Relaxed structures from a DFT study of Ir(MeCp) adsorbed on Ir(111) precovered with 5.0 O per nm²

They can include metastable forms and reference structures, such as a clean host or a free molecule. Learned potentials proposed many of the starting structures, and made any amorphous part.

A slab (C6H7Ir151O8), relaxed in rev-vdW-DF2 with the first 100 atoms held:
172
Lattice="13.643 0 0 -6.8215 11.8152 0 0 0 30" pbc="T T F"
Ir 1.364 0.788 6
Ir 4.093 0.788 6
Ir 6.821 0.788 6
Ir 9.55 0.788 6
Ir 12.279 0.788 6
Ir 0 3.151 6
Ir 2.729 3.151 6
Ir 5.457 3.151 6
Ir 8.186 3.151 6
Ir 10.914 3.151 6
Ir -1.364 5.514 6
Ir 1.364 5.514 6
Ir 4.093 5.514 6
Ir 6.822 5.514 6
Ir 9.55 5.514 6
Ir -2.729 7.877 6
Ir 0 7.877 6
Ir 2.729 7.877 6
Ir 5.457 7.877 6
Ir 8.186 7.877 6
Ir -4.093 10.24 6
Ir -1.364 10.24 6
Ir 1.364 10.24 6
Ir 4.093 10.24 6
Ir 6.822 10.24 6
Ir 0 0 8.228
Ir 2.729 0 8.228
Ir 5.457 0 8.228
Ir 8.186 0 8.228
Ir 10.914 0 8.228
Ir -1.364 2.363 8.228
Ir 1.364 2.363 8.228
Ir 4.093 2.363 8.228
Ir 6.822 2.363 8.228
Ir 9.55 2.363 8.228
Ir -2.729 4.726 8.228
Ir 0 4.726 8.228
Ir 2.729 4.726 8.228
Ir 5.457 4.726 8.228
Ir 8.186 4.726 8.228
Ir -4.093 7.089 8.228
Ir -1.364 7.089 8.228
Ir 1.364 7.089 8.228
Ir 4.093 7.089 8.228
Ir 6.821 7.089 8.228
Ir -5.457 9.452 8.228
Ir -2.729 9.452 8.228
Ir 0 9.452 8.228
Ir 2.729 9.452 8.228
Ir 5.457 9.452 8.228
Ir 0 1.575 10.456
Ir 2.729 1.575 10.456
Ir 5.457 1.575 10.456
Ir 8.186 1.575 10.456
Ir 10.914 1.575 10.456
Ir -1.364 3.938 10.456
Ir 1.364 3.938 10.456
Ir 4.093 3.938 10.456
Ir 6.822 3.938 10.456
Ir 9.55 3.938 10.456
Ir -2.729 6.301 10.456
Ir 0 6.301 10.456
Ir 2.729 6.301 10.456
Ir 5.457 6.301 10.456
Ir 8.186 6.301 10.456
Ir -4.093 8.665 10.456
Ir -1.364 8.665 10.456
Ir 1.364 8.665 10.456
Ir 4.093 8.665 10.456
Ir 6.821 8.665 10.456
Ir -5.457 11.027 10.456
Ir -2.729 11.027 10.456
Ir 0 11.027 10.456
Ir 2.729 11.027 10.456
Ir 5.457 11.027 10.456
Ir 1.364 0.788 12.684
Ir 4.093 0.788 12.684
Ir 6.821 0.788 12.684
Ir 9.55 0.788 12.684
Ir 12.279 0.788 12.684
Ir 0 3.151 12.684
Ir 2.729 3.151 12.684
Ir 5.457 3.151 12.684
Ir 8.186 3.151 12.684
Ir 10.914 3.151 12.684
Ir -1.364 5.514 12.684
Ir 1.364 5.514 12.684
Ir 4.093 5.514 12.684
Ir 6.822 5.514 12.684
Ir 9.55 5.514 12.684
Ir -2.729 7.877 12.684
Ir 0 7.877 12.684
Ir 2.729 7.877 12.684
Ir 5.457 7.877 12.684
Ir 8.186 7.877 12.684
Ir -4.093 10.24 12.684
Ir -1.364 10.24 12.684
Ir 1.364 10.24 12.684
Ir 4.093 10.24 12.684
Ir 6.822 10.24 12.684
Ir 0.006 0.012 14.905
Ir 5.449 0.014 14.893
Ir 10.925 0.008 14.926
Ir 1.379 2.36 14.895
Ir 4.092 2.362 14.892
Ir 6.829 2.377 14.919
Ir 9.547 2.362 14.874
Ir 12.264 2.351 14.905
Ir -2.715 4.736 14.929
Ir -0.011 4.716 14.915
Ir 2.713 4.726 14.919
Ir 5.455 4.714 14.889
Ir 8.195 4.716 14.906
Ir -1.365 7.108 14.907
Ir 1.366 7.091 14.882
Ir 4.103 7.077 14.904
Ir 6.821 7.105 14.9
Ir 9.535 7.078 14.906
Ir -5.449 9.449 14.904
Ir -0.003 9.437 14.922
Ir 5.443 9.449 14.904
Ir -2.734 9.459 14.875
Ir 2.73 9.47 14.91
Ir -4.086 11.8 14.918
Ir 1.345 11.809 14.907
Ir 2.722 1.524 17.11
Ir 0.022 1.574 17.127
Ir 5.515 1.588 17.11
Ir 8.125 1.572 17.147
Ir 6.87 3.907 17.134
Ir 1.383 3.97 17.123
Ir 4.061 3.982 17.11
Ir 9.56 3.964 17.119
Ir -2.733 6.316 17.108
Ir 0.002 6.309 17.077
Ir 2.742 6.263 17.138
Ir 5.478 6.303 17.125
Ir 8.167 6.294 17.107
Ir -4.118 8.638 17.136
Ir 4.093 8.65 17.115
Ir 1.382 8.664 17.128
Ir 6.828 8.676 17.117
Ir -5.409 11.034 17.134
Ir -2.759 11.035 17.148
Ir -0.008 11.008 17.101
Ir 2.732 11.027 17.105
Ir 5.465 11.028 17.13
Ir 10.943 1.523 17.218
Ir -1.351 4.004 17.197
Ir -1.292 8.634 17.226
O 6.836 10.25 18.448
O 9.452 0.751 18.459
O 0.073 3.14 18.454
O 10.87 3.184 18.451
O 6.823 5.496 18.46
O -2.777 7.849 18.458
O 2.733 7.858 18.451
O -1.381 10.316 18.463
Ir 4.086 2.375 19.09
H 6.406 0.033 20.44
H 7.298 1.578 20.427
H 3.677 0.103 20.911
C 6.503 1.012 20.931
C 3.892 1.169 20.944
C 5.209 1.753 20.912
H 1.84 2.108 20.94
C 5.038 3.185 20.924
C 3.633 3.477 20.943
H 5.841 3.918 20.871
H 3.185 4.467 20.921
C 2.92 2.227 20.953
H 6.816 0.841 21.975

A slab (C6H7Ir151O8), relaxed in rev-vdW-DF2 with the first 100 atoms held:
172
Lattice="13.643 0 0 -6.8215 11.8152 0 0 0 30" pbc="T T F"
Ir 1.364 0.788 6
Ir 4.093 0.788 6
Ir 6.821 0.788 6
Ir 9.55 0.788 6
Ir 12.279 0.788 6
Ir 0 3.151 6
Ir 2.729 3.151 6
Ir 5.457 3.151 6
Ir 8.186 3.151 6
Ir 10.914 3.151 6
Ir -1.364 5.514 6
Ir 1.364 5.514 6
Ir 4.093 5.514 6
Ir 6.822 5.514 6
Ir 9.55 5.514 6
Ir -2.729 7.877 6
Ir 0 7.877 6
Ir 2.729 7.877 6
Ir 5.457 7.877 6
Ir 8.186 7.877 6
Ir -4.093 10.24 6
Ir -1.364 10.24 6
Ir 1.364 10.24 6
Ir 4.093 10.24 6
Ir 6.822 10.24 6
Ir 0 0 8.228
Ir 2.729 0 8.228
Ir 5.457 0 8.228
Ir 8.186 0 8.228
Ir 10.914 0 8.228
Ir -1.364 2.363 8.228
Ir 1.364 2.363 8.228
Ir 4.093 2.363 8.228
Ir 6.822 2.363 8.228
Ir 9.55 2.363 8.228
Ir -2.729 4.726 8.228
Ir 0 4.726 8.228
Ir 2.729 4.726 8.228
Ir 5.457 4.726 8.228
Ir 8.186 4.726 8.228
Ir -4.093 7.089 8.228
Ir -1.364 7.089 8.228
Ir 1.364 7.089 8.228
Ir 4.093 7.089 8.228
Ir 6.821 7.089 8.228
Ir -5.457 9.452 8.228
Ir -2.729 9.452 8.228
Ir 0 9.452 8.228
Ir 2.729 9.452 8.228
Ir 5.457 9.452 8.228
Ir 0 1.575 10.456
Ir 2.729 1.575 10.456
Ir 5.457 1.575 10.456
Ir 8.186 1.575 10.456
Ir 10.914 1.575 10.456
Ir -1.364 3.938 10.456
Ir 1.364 3.938 10.456
Ir 4.093 3.938 10.456
Ir 6.822 3.938 10.456
Ir 9.55 3.938 10.456
Ir -2.729 6.301 10.456
Ir 0 6.301 10.456
Ir 2.729 6.301 10.456
Ir 5.457 6.301 10.456
Ir 8.186 6.301 10.456
Ir -4.093 8.665 10.456
Ir -1.364 8.665 10.456
Ir 1.364 8.665 10.456
Ir 4.093 8.665 10.456
Ir 6.821 8.665 10.456
Ir -5.457 11.027 10.456
Ir -2.729 11.027 10.456
Ir 0 11.027 10.456
Ir 2.729 11.027 10.456
Ir 5.457 11.027 10.456
Ir 1.364 0.788 12.684
Ir 4.093 0.788 12.684
Ir 6.821 0.788 12.684
Ir 9.55 0.788 12.684
Ir 12.279 0.788 12.684
Ir 0 3.151 12.684
Ir 2.729 3.151 12.684
Ir 5.457 3.151 12.684
Ir 8.186 3.151 12.684
Ir 10.914 3.151 12.684
Ir -1.364 5.514 12.684
Ir 1.364 5.514 12.684
Ir 4.093 5.514 12.684
Ir 6.822 5.514 12.684
Ir 9.55 5.514 12.684
Ir -2.729 7.877 12.684
Ir 0 7.877 12.684
Ir 2.729 7.877 12.684
Ir 5.457 7.877 12.684
Ir 8.186 7.877 12.684
Ir -4.093 10.24 12.684
Ir -1.364 10.24 12.684
Ir 1.364 10.24 12.684
Ir 4.093 10.24 12.684
Ir 6.822 10.24 12.684
Ir 2.726 0.006 14.9
Ir 8.187 0.013 14.897
Ir -1.351 2.356 14.91
Ir 1.365 2.359 14.944
Ir 4.086 2.355 14.91
Ir 6.809 2.361 14.896
Ir 9.567 2.375 14.926
Ir -0.003 4.726 14.884
Ir 2.714 4.726 14.87
Ir 5.473 4.726 14.935
Ir 8.174 4.72 14.892
Ir 10.896 4.733 14.944
Ir -1.37 7.07 14.924
Ir 1.363 7.107 14.9
Ir 4.087 7.08 14.904
Ir 6.826 7.089 14.909
Ir 9.542 7.094 14.882
Ir -0.013 9.442 14.899
Ir 2.741 9.446 14.897
Ir -5.457 9.454 14.927
Ir -2.735 9.454 14.882
Ir 5.466 9.464 14.904
Ir -6.816 11.813 14.88
Ir -1.359 11.79 14.874
Ir 4.081 11.806 14.905
Ir 5.494 1.493 17.081
Ir 8.207 1.572 17.103
Ir 10.921 1.561 17.114
Ir -1.365 3.939 17.079
Ir 1.355 3.96 17.118
Ir 4.091 4.023 17.057
Ir 0.014 6.316 17.133
Ir 2.71 6.318 17.106
Ir 5.468 6.285 17.136
Ir 8.16 6.311 17.142
Ir -1.357 8.66 17.105
Ir 1.372 8.68 17.109
Ir 4.107 8.667 17.124
Ir 6.879 8.711 17.142
Ir -2.676 11.037 17.058
Ir 2.716 11.015 17.105
Ir 5.43 11.029 17.127
Ir -0.023 11.055 17.127
Ir 0.026 1.641 17.223
Ir 2.798 1.641 17.2
Ir 9.586 3.903 17.199
Ir -2.666 6.295 17.21
Ir -4.126 8.728 17.162
Ir -5.419 10.982 17.165
Ir 6.718 3.942 17.263
O 1.427 0.73 18.45
O 9.511 5.543 18.437
O 5.487 7.89 18.431
O -2.743 7.969 18.443
O 1.341 10.251 18.448
O 12.232 0.768 18.46
O 8.153 3.105 18.461
O 1.369 5.526 18.469
Ir 4.698 2.691 19.11
H 6.938 0.358 20.616
H 7.803 1.917 20.615
H 2.332 2.438 20.78
H 4.16 0.431 20.866
C 4.384 1.495 20.91
C 3.409 2.565 20.872
H 3.66 4.801 20.913
C 5.696 2.073 20.987
C 5.51 3.512 20.975
C 4.108 3.811 20.956
H 6.316 4.244 20.973
C 6.994 1.347 21.092
H 7.256 1.202 22.154

A slab (C6H7Ir151O8), relaxed in rev-vdW-DF2 with the first 100 atoms held:
172
Lattice="13.643 0 0 -6.8215 11.8152 0 0 0 30" pbc="T T F"
Ir 1.364 0.788 6
Ir 4.093 0.788 6
Ir 6.821 0.788 6
Ir 9.55 0.788 6
Ir 12.279 0.788 6
Ir 0 3.151 6
Ir 2.729 3.151 6
Ir 5.457 3.151 6
Ir 8.186 3.151 6
Ir 10.914 3.151 6
Ir -1.364 5.514 6
Ir 1.364 5.514 6
Ir 4.093 5.514 6
Ir 6.822 5.514 6
Ir 9.55 5.514 6
Ir -2.729 7.877 6
Ir 0 7.877 6
Ir 2.729 7.877 6
Ir 5.457 7.877 6
Ir 8.186 7.877 6
Ir -4.093 10.24 6
Ir -1.364 10.24 6
Ir 1.364 10.24 6
Ir 4.093 10.24 6
Ir 6.822 10.24 6
Ir 0 0 8.228
Ir 2.729 0 8.228
Ir 5.457 0 8.228
Ir 8.186 0 8.228
Ir 10.914 0 8.228
Ir -1.364 2.363 8.228
Ir 1.364 2.363 8.228
Ir 4.093 2.363 8.228
Ir 6.822 2.363 8.228
Ir 9.55 2.363 8.228
Ir -2.729 4.726 8.228
Ir 0 4.726 8.228
Ir 2.729 4.726 8.228
Ir 5.457 4.726 8.228
Ir 8.186 4.726 8.228
Ir -4.093 7.089 8.228
Ir -1.364 7.089 8.228
Ir 1.364 7.089 8.228
Ir 4.093 7.089 8.228
Ir 6.821 7.089 8.228
Ir -5.457 9.452 8.228
Ir -2.729 9.452 8.228
Ir 0 9.452 8.228
Ir 2.729 9.452 8.228
Ir 5.457 9.452 8.228
Ir 0 1.575 10.456
Ir 2.729 1.575 10.456
Ir 5.457 1.575 10.456
Ir 8.186 1.575 10.456
Ir 10.914 1.575 10.456
Ir -1.364 3.938 10.456
Ir 1.364 3.938 10.456
Ir 4.093 3.938 10.456
Ir 6.822 3.938 10.456
Ir 9.55 3.938 10.456
Ir -2.729 6.301 10.456
Ir 0 6.301 10.456
Ir 2.729 6.301 10.456
Ir 5.457 6.301 10.456
Ir 8.186 6.301 10.456
Ir -4.093 8.665 10.456
Ir -1.364 8.665 10.456
Ir 1.364 8.665 10.456
Ir 4.093 8.665 10.456
Ir 6.821 8.665 10.456
Ir -5.457 11.027 10.456
Ir -2.729 11.027 10.456
Ir 0 11.027 10.456
Ir 2.729 11.027 10.456
Ir 5.457 11.027 10.456
Ir 1.364 0.788 12.684
Ir 4.093 0.788 12.684
Ir 6.821 0.788 12.684
Ir 9.55 0.788 12.684
Ir 12.279 0.788 12.684
Ir 0 3.151 12.684
Ir 2.729 3.151 12.684
Ir 5.457 3.151 12.684
Ir 8.186 3.151 12.684
Ir 10.914 3.151 12.684
Ir -1.364 5.514 12.684
Ir 1.364 5.514 12.684
Ir 4.093 5.514 12.684
Ir 6.822 5.514 12.684
Ir 9.55 5.514 12.684
Ir -2.729 7.877 12.684
Ir 0 7.877 12.684
Ir 2.729 7.877 12.684
Ir 5.457 7.877 12.684
Ir 8.186 7.877 12.684
Ir -4.093 10.24 12.684
Ir -1.364 10.24 12.684
Ir 1.364 10.24 12.684
Ir 4.093 10.24 12.684
Ir 6.822 10.24 12.684
Ir 0.005 0.016 14.905
Ir 5.451 0.015 14.891
Ir 10.921 0.005 14.929
Ir 1.378 2.364 14.897
Ir 4.092 2.364 14.89
Ir 6.828 2.375 14.92
Ir 9.545 2.359 14.874
Ir 12.266 2.351 14.904
Ir -2.714 4.719 14.91
Ir -0.01 4.73 14.928
Ir 2.713 4.726 14.919
Ir 5.454 4.714 14.89
Ir 8.193 4.716 14.904
Ir -1.363 7.103 14.909
Ir 1.366 7.087 14.876
Ir 4.103 7.075 14.902
Ir 6.823 7.103 14.897
Ir 9.536 7.075 14.905
Ir -2.719 9.447 14.91
Ir 0.016 9.445 14.902
Ir 5.439 9.449 14.908
Ir 2.722 9.46 14.929
Ir 8.182 9.456 14.88
Ir -4.084 11.799 14.916
Ir 1.347 11.81 14.907
Ir 2.727 1.525 17.115
Ir 0.019 1.581 17.129
Ir 5.503 1.596 17.111
Ir 6.871 3.914 17.131
Ir 1.373 3.992 17.115
Ir 4.059 3.987 17.111
Ir 9.549 3.955 17.125
Ir -2.77 6.322 17.067
Ir -0.024 6.299 17.127
Ir 2.771 6.255 17.143
Ir 5.494 6.307 17.12
Ir 8.204 6.326 17.127
Ir -4.105 8.621 17.076
Ir 4.1 8.65 17.099
Ir 6.817 8.681 17.123
Ir -5.424 11.047 17.135
Ir -2.775 11.015 17.124
Ir -0.022 11.033 17.118
Ir 2.719 11.025 17.114
Ir 5.469 11.038 17.124
Ir 10.938 1.526 17.213
Ir 8.122 1.58 17.151
Ir -1.355 4.009 17.195
Ir -1.422 8.654 17.195
Ir 1.399 8.715 17.219
O 10.872 3.187 18.446
O 6.843 5.507 18.45
O -0.008 7.826 18.446
O 6.836 10.252 18.449
O 9.451 0.755 18.459
O 0.077 3.143 18.456
O 2.811 7.815 18.462
O -1.407 10.317 18.462
Ir 4.091 2.404 19.093
H 7.215 1.353 20.453
H -0.618 11.699 20.483
H 3.483 0.182 20.922
C 5.145 1.7 20.928
H 1.816 2.329 20.924
C 2.903 2.36 20.948
C 5.091 3.142 20.932
C 3.715 3.548 20.938
H 5.952 3.807 20.882
H 3.35 4.571 20.909
C 6.376 0.858 20.962
C 3.785 1.227 20.951
H 6.671 0.678 22.009

A slab (C6H7Ir151O8), relaxed in rev-vdW-DF2 with the first 100 atoms held:
172
Lattice="13.643 0 0 -6.8215 11.8152 0 0 0 30" pbc="T T F"
Ir 1.364 0.788 6
Ir 4.093 0.788 6
Ir 6.821 0.788 6
Ir 9.55 0.788 6
Ir 12.279 0.788 6
Ir 0 3.151 6
Ir 2.729 3.151 6
Ir 5.457 3.151 6
Ir 8.186 3.151 6
Ir 10.914 3.151 6
Ir -1.364 5.514 6
Ir 1.364 5.514 6
Ir 4.093 5.514 6
Ir 6.822 5.514 6
Ir 9.55 5.514 6
Ir -2.729 7.877 6
Ir 0 7.877 6
Ir 2.729 7.877 6
Ir 5.457 7.877 6
Ir 8.186 7.877 6
Ir -4.093 10.24 6
Ir -1.364 10.24 6
Ir 1.364 10.24 6
Ir 4.093 10.24 6
Ir 6.822 10.24 6
Ir 0 0 8.228
Ir 2.729 0 8.228
Ir 5.457 0 8.228
Ir 8.186 0 8.228
Ir 10.914 0 8.228
Ir -1.364 2.363 8.228
Ir 1.364 2.363 8.228
Ir 4.093 2.363 8.228
Ir 6.822 2.363 8.228
Ir 9.55 2.363 8.228
Ir -2.729 4.726 8.228
Ir 0 4.726 8.228
Ir 2.729 4.726 8.228
Ir 5.457 4.726 8.228
Ir 8.186 4.726 8.228
Ir -4.093 7.089 8.228
Ir -1.364 7.089 8.228
Ir 1.364 7.089 8.228
Ir 4.093 7.089 8.228
Ir 6.821 7.089 8.228
Ir -5.457 9.452 8.228
Ir -2.729 9.452 8.228
Ir 0 9.452 8.228
Ir 2.729 9.452 8.228
Ir 5.457 9.452 8.228
Ir 0 1.575 10.456
Ir 2.729 1.575 10.456
Ir 5.457 1.575 10.456
Ir 8.186 1.575 10.456
Ir 10.914 1.575 10.456
Ir -1.364 3.938 10.456
Ir 1.364 3.938 10.456
Ir 4.093 3.938 10.456
Ir 6.822 3.938 10.456
Ir 9.55 3.938 10.456
Ir -2.729 6.301 10.456
Ir 0 6.301 10.456
Ir 2.729 6.301 10.456
Ir 5.457 6.301 10.456
Ir 8.186 6.301 10.456
Ir -4.093 8.665 10.456
Ir -1.364 8.665 10.456
Ir 1.364 8.665 10.456
Ir 4.093 8.665 10.456
Ir 6.821 8.665 10.456
Ir -5.457 11.027 10.456
Ir -2.729 11.027 10.456
Ir 0 11.027 10.456
Ir 2.729 11.027 10.456
Ir 5.457 11.027 10.456
Ir 1.364 0.788 12.684
Ir 4.093 0.788 12.684
Ir 6.821 0.788 12.684
Ir 9.55 0.788 12.684
Ir 12.279 0.788 12.684
Ir 0 3.151 12.684
Ir 2.729 3.151 12.684
Ir 5.457 3.151 12.684
Ir 8.186 3.151 12.684
Ir 10.914 3.151 12.684
Ir -1.364 5.514 12.684
Ir 1.364 5.514 12.684
Ir 4.093 5.514 12.684
Ir 6.822 5.514 12.684
Ir 9.55 5.514 12.684
Ir -2.729 7.877 12.684
Ir 0 7.877 12.684
Ir 2.729 7.877 12.684
Ir 5.457 7.877 12.684
Ir 8.186 7.877 12.684
Ir -4.093 10.24 12.684
Ir -1.364 10.24 12.684
Ir 1.364 10.24 12.684
Ir 4.093 10.24 12.684
Ir 6.822 10.24 12.684
Ir 0.003 0.017 14.906
Ir 2.728 0.001 14.948
Ir 10.928 0.011 14.929
Ir 12.278 2.348 14.937
Ir 1.375 2.362 14.891
Ir 4.08 2.36 14.916
Ir 6.83 2.373 14.929
Ir 9.546 2.36 14.875
Ir -2.721 4.718 14.912
Ir -0.013 4.718 14.913
Ir 2.697 4.737 14.888
Ir 5.447 4.718 14.898
Ir 8.183 4.714 14.92
Ir -1.367 7.111 14.902
Ir 1.364 7.09 14.878
Ir 4.101 7.08 14.9
Ir 6.824 7.104 14.902
Ir 9.532 7.075 14.91
Ir 0.013 9.443 14.895
Ir 5.441 9.448 14.904
Ir -5.457 9.476 14.912
Ir -2.731 9.453 14.877
Ir 2.733 9.47 14.905
Ir -1.372 11.806 14.867
Ir 1.35 11.809 14.903
Ir 5.538 1.538 17.061
Ir 8.155 1.56 17.147
Ir 1.398 4.017 17.131
Ir 4.041 4.003 17.093
Ir 9.551 3.952 17.126
Ir -0.038 6.337 17.069
Ir 2.75 6.263 17.133
Ir 5.491 6.319 17.123
Ir 8.218 6.31 17.122
Ir -2.723 6.351 17.068
Ir -4.103 8.618 17.076
Ir -1.337 8.631 17.145
Ir 4.088 8.641 17.104
Ir 1.385 8.662 17.122
Ir 6.821 8.674 17.111
Ir -2.709 10.984 17.111
Ir 0 10.986 17.104
Ir 2.728 11.021 17.11
Ir 5.443 11.011 17.139
Ir 10.97 1.519 17.221
Ir 0.011 1.564 17.215
Ir 2.858 1.586 17.207
Ir 6.833 3.861 17.231
Ir -1.362 4.012 17.173
Ir -5.372 10.983 17.204
O 0.083 3.245 18.444
O 10.868 3.192 18.449
O 2.731 7.849 18.447
O 9.478 0.746 18.466
O 1.454 0.796 18.466
O 6.85 5.534 18.451
O -1.36 10.221 18.463
O 6.778 10.205 18.457
Ir 4.739 2.738 19.114
H 7.966 1.952 20.459
H 7.848 3.732 20.471
H 5.615 0.505 20.859
H 2.994 1.201 20.854
C 5.224 1.518 20.931
C 3.838 1.885 20.919
C 6.009 2.718 20.926
C 7.497 2.811 20.957
C 3.745 3.326 20.985
C 5.08 3.84 20.963
H 2.826 3.906 20.99
H 5.368 4.89 20.959
H 7.841 2.827 22.005
